Relaxed structures: Fm-3m BaF2(110) on Imma SiB3(100)

3 cells of BaF2(110) on 1 of SiB3(100), with [001] along [001]; the film is strained by +0.7% and −3.9% in the plane and +1.4% along its normal. The learned potential PET-MAD placed the film on the substrate, for up to three pairs of terminations. DFT then relaxed up to 6 Å on each side of the interface, with the rest of the substrate held and the rest of the film rigid, and the same atoms of each slab alone.

The interface (144 B, 27 Ba, 54 F and 48 Si atoms), relaxed in r2SCAN+rVV10:
273
Lattice="6.1996 0 0 0 12.5422 0 0 0 57.6" pbc="T T F"
Si 0.878 3.12 7.041
Si 5.349 9.391 7.026
B 5.392 0.054 7.509
B 5.416 6.2 7.507
B 0.81 6.325 7.515
B 0.786 12.472 7.511
B 0.09 1.461 7.899
B 0.117 4.791 7.91
B 6.113 7.732 7.9
B 6.087 11.064 7.907
B 1.468 0.83 8.804
B 4.787 1.018 8.784
Si 3.071 1.993 8.807
Si 3.091 4.279 8.83
B 4.809 5.244 8.786
B 1.488 5.439 8.816
B 4.734 7.1 8.803
B 1.415 7.292 8.786
Si 3.13 8.266 8.801
Si 3.109 10.549 8.828
B 1.392 11.515 8.787
B 4.713 11.708 8.811
B 0.035 1.424 9.733
B 0.052 4.848 9.741
B 6.164 7.695 9.734
B 6.149 11.119 9.739
B 5.236 0.046 10.249
B 5.247 6.225 10.247
B 0.952 12.495 10.248
B 0.963 6.318 10.25
Si 0.398 3.131 10.782
Si 5.808 9.403 10.783
Si 2.701 3.131 11.077
Si 3.504 9.402 11.075
B 4.063 0.028 11.511
B 4.067 6.243 11.51
B 2.137 6.299 11.512
B 2.132 12.514 11.51
B 3.08 1.409 12.056
B 3.081 4.861 12.056
B 3.12 7.68 12.056
B 3.12 11.132 12.056
B 1.681 0.869 12.973
B 4.488 0.934 12.973
Si 6.184 1.94 12.973
Si 6.184 4.332 12.973
B 4.488 5.337 12.973
B 1.681 5.402 12.973
B 4.519 7.14 12.973
B 1.712 7.205 12.973
Si 0.016 8.211 12.973
Si 0.016 10.603 12.973
B 1.712 11.608 12.973
B 4.519 11.673 12.973
B 3.084 1.414 13.899
B 3.084 4.857 13.899
B 3.116 7.685 13.899
B 3.116 11.128 13.899
B 4.062 0.02 14.435
B 2.137 6.291 14.435
B 4.062 6.251 14.435
B 2.137 12.522 14.435
Si 2.706 3.136 14.908
Si 3.494 9.407 14.908
Si 0.394 3.136 15.213
Si 5.806 9.407 15.213
B 5.237 0.02 15.686
B 0.963 6.291 15.686
B 5.237 6.251 15.686
B 0.963 12.522 15.686
B 0.016 1.414 16.223
B 0.016 4.857 16.223
B 6.184 7.685 16.223
B 6.184 11.128 16.223
B 1.419 0.869 17.149
B 4.812 0.934 17.149
Si 3.116 1.94 17.149
Si 3.116 4.332 17.149
B 4.812 5.337 17.149
B 1.419 5.402 17.149
B 4.781 7.14 17.149
B 1.388 7.205 17.149
Si 3.084 8.211 17.149
Si 3.084 10.603 17.149
B 1.388 11.608 17.149
B 4.781 11.673 17.149
B 0.016 1.414 18.075
B 0.016 4.857 18.075
B 6.184 7.685 18.075
B 6.184 11.128 18.075
B 5.237 0.02 18.612
B 0.963 6.291 18.612
B 5.237 6.251 18.612
B 0.963 12.522 18.612
Si 0.394 3.136 19.085
Si 5.806 9.407 19.085
Si 2.706 3.136 19.389
Si 3.494 9.407 19.389
B 4.062 0.02 19.862
B 2.137 6.291 19.862
B 4.062 6.251 19.862
B 2.137 12.522 19.862
B 3.084 1.414 20.399
B 3.084 4.857 20.399
B 3.116 7.685 20.399
B 3.116 11.128 20.399
B 1.681 0.869 21.325
B 4.488 0.934 21.325
Si 6.184 1.94 21.325
Si 6.184 4.332 21.325
B 4.488 5.337 21.325
B 1.681 5.402 21.325
B 4.519 7.14 21.325
B 1.712 7.205 21.325
Si 0.016 8.211 21.325
Si 0.016 10.603 21.325
B 1.712 11.608 21.325
B 4.519 11.673 21.325
B 3.084 1.414 22.251
B 3.084 4.857 22.251
B 3.116 7.685 22.251
B 3.116 11.128 22.251
B 4.062 0.02 22.788
B 2.137 6.291 22.788
B 4.062 6.251 22.788
B 2.137 12.522 22.788
Si 2.706 3.136 23.261
Si 3.494 9.407 23.261
Si 0.394 3.136 23.565
Si 5.806 9.407 23.565
B 5.237 0.02 24.038
B 0.963 6.291 24.038
B 5.237 6.251 24.038
B 0.963 12.522 24.038
B 0.016 1.414 24.575
B 0.016 4.857 24.575
B 6.184 7.685 24.575
B 6.184 11.128 24.575
B 1.419 0.869 25.501
B 4.812 0.934 25.501
Si 3.116 1.94 25.501
Si 3.116 4.332 25.501
B 4.812 5.337 25.501
B 1.419 5.402 25.501
B 4.781 7.14 25.501
B 1.388 7.205 25.501
Si 3.084 8.211 25.501
Si 3.084 10.603 25.501
B 1.388 11.608 25.501
B 4.781 11.673 25.501
B 0.019 1.411 26.416
B 0.016 4.861 26.419
B 6.181 7.686 26.42
B 6.181 11.125 26.418
B 5.239 0.012 26.966
B 0.962 6.295 26.969
B 5.234 6.258 26.972
B 0.968 12.516 26.978
Si 0.394 3.129 27.391
Si 5.81 9.405 27.433
Si 2.713 3.142 27.714
Si 3.486 9.41 27.803
B 4.085 0.015 28.249
B 2.121 6.275 28.242
B 4.064 6.257 28.249
B 2.141 12.53 28.265
B 3.115 1.434 28.733
B 3.084 4.846 28.748
B 3.092 7.669 28.799
B 3.134 11.142 28.846
Si 0.018 2.039 29.61
Si 6.176 4.294 29.593
Si 0.034 10.557 29.62
B 1.696 0.953 29.696
B 4.557 0.973 29.653
B 1.654 5.345 29.69
B 4.493 5.318 29.693
B 1.658 7.141 29.736
B 4.514 7.125 29.749
Si 6.196 8.237 29.688
B 4.586 11.702 29.744
B 1.697 11.665 29.782
B 3.143 1.578 30.544
B 3.06 4.727 30.573
B 3.065 7.624 30.62
B 3.164 11.183 30.689
B 2.296 0.163 31.125
B 4.02 0.163 31.098
B 3.883 6.152 31.129
B 2.139 6.141 31.197
Si 3.223 9.36 31.499
Si 3.3 3.149 31.822
F 4.691 0.326 32.39
F 1.684 0.391 32.444
F 4.58 6.03 32.399
F 4.472 9.23 32.67
F 2.125 9.371 32.836
Ba 0.276 3.297 32.856
Ba 0.146 11.037 32.886
Ba 0.396 7.31 33.134
F 0.405 5.189 34.501
Ba 3.333 0.93 34.947
Ba 3.317 4.991 34.903
F 1.701 11.297 34.956
F 4.964 11.337 34.989
F 1.725 2.803 35.124
F 4.953 2.841 35.094
F 1.918 7.322 35.173
F 4.835 7.257 35.154
Ba 3.392 9.303 35.364
F 1.893 0.815 37.229
F 4.825 0.815 37.218
Ba 0.247 2.966 37.234
F 4.806 5.005 37.249
Ba 0.26 7.003 37.248
F 1.91 5.002 37.255
F 1.81 9.241 37.349
Ba 0.269 11.359 37.32
F 4.946 9.236 37.362
Ba 3.363 0.827 39.494
F 1.776 2.917 39.494
F 4.949 2.918 39.495
Ba 3.363 5.008 39.494
F 1.776 7.097 39.494
F 4.949 7.099 39.495
Ba 3.363 9.189 39.494
F 1.776 11.278 39.494
F 4.949 11.28 39.495
F 1.849 0.828 41.701
F 4.875 0.826 41.701
Ba 0.263 2.918 41.701
F 1.849 5.009 41.701
F 4.875 5.007 41.701
Ba 0.263 7.098 41.701
F 1.849 9.19 41.701
F 4.875 9.188 41.701
Ba 0.263 11.279 41.701
Ba 3.363 0.827 43.908
F 1.776 2.917 43.907
F 4.949 2.918 43.908
Ba 3.363 5.008 43.908
F 1.776 7.097 43.907
F 4.949 7.099 43.908
Ba 3.363 9.189 43.908
F 1.776 11.278 43.907
F 4.949 11.28 43.908
F 1.864 0.826 46.137
F 4.865 0.825 46.136
Ba 0.263 2.916 46.102
F 1.864 5.006 46.137
F 4.865 5.006 46.136
Ba 0.263 7.097 46.102
F 1.864 9.187 46.137
F 4.865 9.187 46.136
Ba 0.263 11.277 46.102
F 1.762 2.914 48.319
F 4.966 2.914 48.321
F 1.762 7.095 48.319
F 4.966 7.095 48.321
F 1.762 11.275 48.319
F 4.966 11.275 48.321
Ba 3.363 0.823 48.404
Ba 3.363 5.004 48.404
Ba 3.363 9.185 48.404
Ba 0.264 2.911 50.414
Ba 0.264 7.091 50.414
Ba 0.264 11.272 50.414
F 1.743 0.82 50.511
F 4.983 0.82 50.513
F 1.743 5.001 50.511
F 4.983 5 50.513
F 1.743 9.182 50.511
F 4.983 9.181 50.513

The strained slab of Fm-3m BaF2(110) alone (27 Ba and 54 F atoms), relaxed in r2SCAN+rVV10:
81
Lattice="6.1996 0 0 0 12.5422 0 0 0 30.72" pbc="T T F"
F 5.039 4.885 6.549
F 1.798 9.066 6.548
F 5.038 9.065 6.546
F 1.799 0.705 6.553
F 5.038 0.706 6.551
Ba 0.32 2.795 6.648
F 1.798 4.886 6.552
Ba 0.319 6.976 6.646
Ba 0.318 11.158 6.647
Ba 3.418 0.708 8.659
F 1.819 2.799 8.744
F 5.02 2.798 8.743
Ba 3.418 4.89 8.659
F 1.818 6.981 8.742
F 5.02 6.981 8.741
Ba 3.417 9.07 8.653
F 1.818 11.16 8.742
F 5.02 11.159 8.741
F 1.919 0.71 10.927
F 4.92 0.709 10.928
F 1.918 4.891 10.928
F 4.919 4.891 10.929
F 1.919 9.072 10.927
F 4.92 9.072 10.93
Ba 0.318 2.8 10.962
Ba 0.318 6.982 10.961
Ba 0.318 11.161 10.961
Ba 3.418 0.712 13.155
F 1.831 2.802 13.155
F 5.005 2.803 13.156
Ba 3.418 4.893 13.155
F 1.831 6.982 13.155
F 5.005 6.984 13.156
Ba 3.418 9.073 13.155
F 1.831 11.163 13.155
F 5.005 11.165 13.156
F 1.905 0.713 15.363
F 4.931 0.711 15.362
Ba 0.318 2.802 15.362
F 1.905 4.894 15.363
F 4.931 4.892 15.362
Ba 0.318 6.983 15.362
F 1.905 9.074 15.363
F 4.931 9.073 15.362
Ba 0.318 11.164 15.362
Ba 3.418 0.712 17.569
F 1.831 2.802 17.569
F 5.005 2.803 17.569
Ba 3.418 4.893 17.569
F 1.831 6.982 17.569
F 5.005 6.984 17.569
Ba 3.418 9.073 17.569
F 1.831 11.163 17.569
F 5.005 11.165 17.569
F 1.919 0.71 19.798
F 4.921 0.71 19.797
Ba 0.318 2.801 19.764
F 1.919 4.891 19.798
F 4.921 4.891 19.797
Ba 0.318 6.981 19.764
F 1.919 9.072 19.798
F 4.921 9.071 19.797
Ba 0.318 11.162 19.764
F 1.817 2.799 21.98
F 5.021 2.799 21.982
F 1.817 6.98 21.98
F 5.021 6.979 21.982
F 1.817 11.16 21.98
F 5.021 11.16 21.982
Ba 3.418 0.708 22.065
Ba 3.418 4.889 22.065
Ba 3.418 9.07 22.065
Ba 0.319 2.795 24.075
Ba 0.319 6.976 24.075
Ba 0.319 11.157 24.075
F 1.798 0.705 24.172
F 5.038 0.704 24.174
F 1.798 4.886 24.172
F 5.038 4.885 24.174
F 1.798 9.067 24.172
F 5.038 9.066 24.174

The interface (144 B, 27 Ba, 54 F and 48 Si atoms), relaxed in r2SCAN+rVV10:
273
Lattice="6.1996 0 0 0 12.5422 0 0 0 60.48" pbc="T T F"
Si 3.209 9.412 7.824
Si 5.437 9.404 8.36
B 0.766 0.062 8.739
B 0.764 6.2 8.737
B 5.363 0.109 8.792
B 5.361 6.152 8.793
B 6.125 7.674 9.107
B 6.126 11.131 9.109
B 0.007 1.439 9.256
B 0.007 4.824 9.254
Si 3.087 8.169 9.846
Si 3.088 10.624 9.884
B 1.453 0.928 10.048
B 1.454 5.333 10.048
B 1.397 7.182 10.008
B 1.399 11.622 10.011
B 4.759 1.021 10.103
Si 3.089 2.025 10.081
Si 3.087 4.229 10.086
B 4.755 5.235 10.101
B 4.716 7.076 10.075
B 4.718 11.726 10.076
B 6.17 7.659 10.946
B 6.172 11.147 10.949
B 0.025 1.46 11.022
B 0.023 4.801 11.02
B 5.245 0.045 11.525
B 5.244 6.218 11.522
B 0.966 6.275 11.495
B 0.968 12.529 11.497
Si 5.812 9.402 11.971
Si 0.419 3.131 12.068
Si 3.485 9.407 12.228
Si 2.733 3.134 12.342
B 4.063 0.021 12.769
B 4.062 6.246 12.768
B 2.141 6.293 12.758
B 2.143 12.517 12.759
B 3.083 1.411 13.317
B 3.082 4.859 13.319
B 3.12 7.692 13.29
B 3.121 11.119 13.295
B 1.681 0.869 14.222
B 4.488 0.934 14.222
Si 6.184 1.94 14.222
Si 6.184 4.332 14.222
B 4.488 5.337 14.222
B 1.681 5.402 14.222
B 4.519 7.14 14.222
B 1.712 7.205 14.222
Si 0.016 8.211 14.222
Si 0.016 10.603 14.222
B 1.712 11.608 14.222
B 4.519 11.673 14.222
B 3.084 1.414 15.148
B 3.084 4.857 15.148
B 3.116 7.685 15.148
B 3.116 11.128 15.148
B 4.062 0.02 15.685
B 2.137 6.291 15.685
B 4.062 6.251 15.685
B 2.137 12.522 15.685
Si 2.706 3.136 16.158
Si 3.494 9.407 16.158
Si 0.394 3.136 16.462
Si 5.806 9.407 16.462
B 5.237 0.02 16.935
B 0.963 6.291 16.935
B 5.237 6.251 16.935
B 0.963 12.522 16.935
B 0.016 1.414 17.472
B 0.016 4.857 17.472
B 6.184 7.685 17.472
B 6.184 11.128 17.472
B 1.419 0.869 18.398
B 4.812 0.934 18.398
Si 3.116 1.94 18.398
Si 3.116 4.332 18.398
B 4.812 5.337 18.398
B 1.419 5.402 18.398
B 4.781 7.14 18.398
B 1.388 7.205 18.398
Si 3.084 8.211 18.398
Si 3.084 10.603 18.398
B 1.388 11.608 18.398
B 4.781 11.673 18.398
B 0.016 1.414 19.324
B 0.016 4.857 19.324
B 6.184 7.685 19.324
B 6.184 11.128 19.324
B 5.237 0.02 19.861
B 0.963 6.291 19.861
B 5.237 6.251 19.861
B 0.963 12.522 19.861
Si 0.394 3.136 20.334
Si 5.806 9.407 20.334
Si 2.706 3.136 20.638
Si 3.494 9.407 20.638
B 4.062 0.02 21.111
B 2.137 6.291 21.111
B 4.062 6.251 21.111
B 2.137 12.522 21.111
B 3.084 1.414 21.648
B 3.084 4.857 21.648
B 3.116 7.685 21.648
B 3.116 11.128 21.648
B 1.681 0.869 22.574
B 4.488 0.934 22.574
Si 6.184 1.94 22.574
Si 6.184 4.332 22.574
B 4.488 5.337 22.574
B 1.681 5.402 22.574
B 4.519 7.14 22.574
B 1.712 7.205 22.574
Si 0.016 8.211 22.574
Si 0.016 10.603 22.574
B 1.712 11.608 22.574
B 4.519 11.673 22.574
B 3.084 1.414 23.501
B 3.084 4.857 23.501
B 3.116 7.685 23.501
B 3.116 11.128 23.501
B 4.062 0.02 24.037
B 2.137 6.291 24.037
B 4.062 6.251 24.037
B 2.137 12.522 24.037
Si 2.706 3.136 24.51
Si 3.494 9.407 24.51
Si 0.394 3.136 24.815
Si 5.806 9.407 24.815
B 5.237 0.02 25.288
B 0.963 6.291 25.288
B 5.237 6.251 25.288
B 0.963 12.522 25.288
B 0.016 1.414 25.824
B 0.016 4.857 25.824
B 6.184 7.685 25.824
B 6.184 11.128 25.824
B 1.419 0.869 26.751
B 4.812 0.934 26.751
Si 3.116 1.94 26.751
Si 3.116 4.332 26.751
B 4.812 5.337 26.751
B 1.419 5.402 26.751
B 4.781 7.14 26.751
B 1.388 7.205 26.751
Si 3.084 8.211 26.751
Si 3.084 10.603 26.751
B 1.388 11.608 26.751
B 4.781 11.673 26.751
B 0.018 1.431 27.688
B 0.018 4.84 27.688
B 6.184 7.685 27.665
B 6.184 11.128 27.665
B 5.239 0.024 28.217
B 5.239 6.247 28.217
B 0.959 6.288 28.212
B 0.959 12.525 28.212
Si 5.84 9.407 28.646
Si 0.337 3.136 28.763
Si 3.528 9.407 28.918
Si 2.662 3.136 29.055
B 4.049 0.019 29.48
B 2.151 6.303 29.47
B 4.049 6.253 29.481
B 2.151 12.511 29.469
B 3.116 7.731 29.949
B 3.116 11.082 29.948
B 3.073 1.393 30.04
B 3.073 4.878 30.041
B 1.622 0.83 30.93
B 1.622 5.442 30.931
B 4.554 7.193 30.916
B 1.662 7.276 30.892
Si 6.193 8.3 30.902
Si 6.193 10.514 30.901
B 1.661 11.537 30.891
B 4.554 11.621 30.916
B 4.512 0.913 30.964
B 4.512 5.359 30.965
Si 6.185 1.914 31.132
Si 6.185 4.358 31.134
B 3.111 7.654 31.726
B 3.111 11.16 31.725
B 3.05 1.423 31.884
B 3.05 4.848 31.885
B 2.28 6.37 32.217
B 2.28 12.444 32.217
B 3.871 6.342 32.255
B 3.871 12.473 32.255
Si 2.558 3.136 32.836
Si 0.231 3.134 33.099
F 3.126 3.134 34.436
F 0.147 7.312 35.042
F 0.146 11.493 35.042
Ba 4.817 9.402 35.065
Ba 4.813 0.947 35.28
Ba 4.814 5.315 35.281
F 3.328 7.336 35.258
F 3.329 11.468 35.258
F 5.245 3.131 36.454
F 3.161 1.081 37.272
F 3.16 5.18 37.273
Ba 1.688 7.38 37.252
F 0.032 9.401 37.252
F 3.346 9.401 37.282
Ba 1.688 11.422 37.252
F 0.132 0.891 37.371
Ba 1.543 3.13 37.385
F 0.132 5.369 37.372
Ba 4.725 1.036 39.496
F 0.125 3.129 39.53
F 3.1 3.13 39.503
Ba 4.725 5.222 39.497
F 0.131 7.322 39.515
F 3.149 7.307 39.498
Ba 4.753 9.4 39.515
F 0.131 11.479 39.515
F 3.149 11.494 39.498
F 0.045 1.038 41.718
F 3.219 1.04 41.718
Ba 1.632 3.129 41.718
F 0.045 5.219 41.718
F 3.219 5.22 41.718
Ba 1.632 7.31 41.718
F 0.045 9.399 41.718
F 3.219 9.401 41.718
Ba 1.632 11.491 41.718
Ba 4.732 1.039 43.925
F 0.119 3.13 43.925
F 3.145 3.128 43.924
Ba 4.732 5.22 43.925
F 0.119 7.311 43.925
F 3.145 7.309 43.924
Ba 4.732 9.4 43.925
F 0.119 11.491 43.925
F 3.145 11.49 43.924
F 0.045 1.038 46.131
F 3.219 1.04 46.132
Ba 1.632 3.129 46.131
F 0.045 5.219 46.131
F 3.219 5.22 46.132
Ba 1.632 7.31 46.131
F 0.045 9.399 46.131
F 3.219 9.401 46.132
Ba 1.632 11.491 46.131
Ba 4.732 1.037 48.326
Ba 4.732 5.218 48.326
Ba 4.732 9.399 48.326
F 0.134 3.127 48.36
F 3.135 3.127 48.36
F 0.134 7.308 48.36
F 3.135 7.308 48.36
F 0.134 11.489 48.36
F 3.135 11.488 48.36
F 0.031 1.035 50.543
F 3.236 1.035 50.544
F 0.031 5.216 50.543
F 3.236 5.216 50.544
F 0.031 9.397 50.543
F 3.236 9.396 50.544
Ba 1.632 3.125 50.627
Ba 1.632 7.306 50.627
Ba 1.632 11.487 50.627
Ba 4.733 1.032 52.637
Ba 4.733 5.213 52.637
Ba 4.733 9.393 52.637
F 0.013 3.122 52.734
F 3.252 3.121 52.736
F 0.013 7.303 52.734
F 3.252 7.302 52.736
F 0.013 11.484 52.734
F 3.252 11.483 52.736
